Relaxed structures from a DFT study of anatase TiO2 with 2 Lu for Ti and 1 O vacancy in 8 formula units; lowest arrangement found, stress-free

They can include metastable forms, forms that only their symmetry keeps from distorting, and reference structures, such as a clean host or a free molecule. Many lattices were held, and may come from another functional. Learned potentials proposed many of the starting structures, and made any amorphous part.

A crystal, started in the anatase structure (2 Lu, 15 O and 6 Ti atoms), loosely relaxed in PBEsol with the lattice free:
23
Lattice="3.8457 3.6646 0.0555 3.6468 -3.4636 0.2281 -0.3586 0.2137 -10.4778" pbc="T T T"
Lu 6.447 0.257 -10.074
O 2.912 -1.373 -9.5
O 2.546 1.626 -9.434
O 0.317 -0.13 -8.576
O 4.882 0.442 -8.384
Lu 4.391 -1.587 -7.884
Ti 4.023 1.9 -7.796
O 2.498 1.626 -6.786
O 4.995 2.218 -6.216
O 3.837 -1.428 -5.733
Ti 2.156 -1.538 -4.869
Ti 5.454 -1.46 -4.828
O 6.037 0.238 -4.401
O 2.235 0.328 -4.343
O 4.985 2.154 -3.141
O 4.621 -1.341 -3.032
Ti 1.284 0.269 -2.494
Ti 5.057 0.368 -2.342
O 3.096 0.724 -1.876
O 6.887 0.602 -1.789
O 1.33 -0.472 -0.726
O 4.893 -0.21 -0.576
Ti 3.053 -0.072 -0.05

A crystal, started in the anatase structure (2 Lu, 15 O and 6 Ti atoms), loosely relaxed in PBEsol with the lattice free:
23
Lattice="3.6672 3.8665 0.5378 3.4541 -3.6534 -0.3792 -0.203 -1.166 -10.6143" pbc="T T T"
Ti 3.308 -1.136 -10.493
Ti 6.867 -0.937 -10.402
O 3.028 -3.023 -10.145
O 2.996 0.793 -9.793
O 0.418 -1.502 -8.814
O 3.891 -1.216 -8.691
Lu 3.571 -3.311 -8.03
Ti 3.648 0.538 -7.982
O 2.179 0.599 -6.986
O 5.156 0.283 -6.755
O 3.28 -2.071 -6.141
Lu 5.311 -1.695 -5.67
Ti 1.63 -2.414 -5.567
O 3.952 2.516 -5.515
O 4.989 -0.209 -4.183
O 1.823 -2.007 -3.577
O 2.01 0.782 -3.558
Ti 1.847 -0.476 -2.436
Ti 5.341 0.11 -2.359
O 3.671 -0.641 -1.821
O 3.571 3.249 -1.531
O 1.704 0.253 -0.596
O 5.246 0.657 -0.474

A crystal, started in the anatase structure (2 Lu, 15 O and 6 Ti atoms), relaxed in PBEsol with the lattice free:
23
Lattice="3.8097 3.6246 0.2248 3.7048 -3.5201 0.0433 -0.3418 -0.2265 -10.4632" pbc="T T T"
Lu 6.443 0.112 -9.98
O 2.93 -1.448 -9.492
O 2.544 1.552 -9.264
O 0.319 -0.247 -8.502
O 4.875 0.257 -8.303
Lu 4.458 -1.801 -7.891
Ti 3.989 1.693 -7.676
O 2.488 1.414 -6.629
O 4.988 1.916 -6.072
O 3.876 -1.768 -5.735
Ti 2.177 -1.855 -4.9
Ti 1.79 1.678 -4.885
O 6.022 -0.153 -4.31
O 2.266 -0.033 -4.292
O 4.717 -1.879 -3.023
O 4.996 1.682 -2.982
Ti 1.308 -0.116 -2.403
Ti 5.123 -0.066 -2.277
O 3.146 -0.329 -1.847
O 6.864 -0.352 -1.676
O 1.285 0.478 -0.615
O 4.883 0.693 -0.529
Ti 3.1 0.272 0.003

A crystal, started in the anatase structure (2 Lu, 15 O and 6 Ti atoms), relaxed in r2SCAN+rVV10 with the lattice free:
23
Lattice="3.7504 3.5706 0.2344 3.6638 -3.4804 -0.0322 -0.2416 -0.3476 -10.5134" pbc="T T T"
Lu 6.437 0.052 -10.11
O 2.949 -1.476 -9.54
O 2.594 1.462 -9.309
O 0.441 -0.314 -8.594
O 4.94 0.187 -8.368
Lu 4.476 -1.855 -7.972
Ti 4.049 1.593 -7.715
O 2.559 1.261 -6.661
O 5.031 1.847 -6.095
O 3.937 -1.768 -5.842
Ti 2.278 -1.906 -4.933
Ti 1.895 1.581 -4.913
O 6.113 -0.253 -4.372
O 2.358 -0.107 -4.246
O 4.564 -1.953 -3.214
O 4.88 1.533 -3.08
Ti 1.25 -0.203 -2.446
Ti 4.987 -0.176 -2.32
O 3.046 -0.515 -1.796
O 6.722 -0.493 -1.711
O 1.226 0.596 -0.716
O 4.776 0.713 -0.607
Ti 3.008 0.337 -0.021

A crystal, started in the anatase structure (2 Lu, 15 O and 6 Ti atoms), relaxed in LDA with the lattice free:
23
Lattice="3.71 3.5539 0.2282 3.6328 -3.4738 -0.0189 -0.2529 -0.3207 -10.3873" pbc="T T T"
Lu 6.369 0.046 -9.983
O 2.923 -1.479 -9.428
O 2.562 1.469 -9.187
O 0.445 -0.3 -8.5
O 4.878 0.185 -8.284
Lu 4.426 -1.841 -7.869
Ti 3.994 1.595 -7.647
O 2.523 1.297 -6.571
O 4.968 1.833 -6.033
O 3.882 -1.773 -5.76
Ti 2.233 -1.883 -4.858
Ti 1.852 1.59 -4.843
O 5.993 -0.231 -4.263
O 2.315 -0.093 -4.199
O 4.509 -1.943 -3.152
O 4.816 1.557 -3.028
Ti 1.235 -0.189 -2.414
Ti 4.946 -0.167 -2.308
O 3.037 -0.487 -1.789
O 6.671 -0.484 -1.678
O 1.23 0.585 -0.694
O 4.742 0.713 -0.599
Ti 2.999 0.314 -0.016
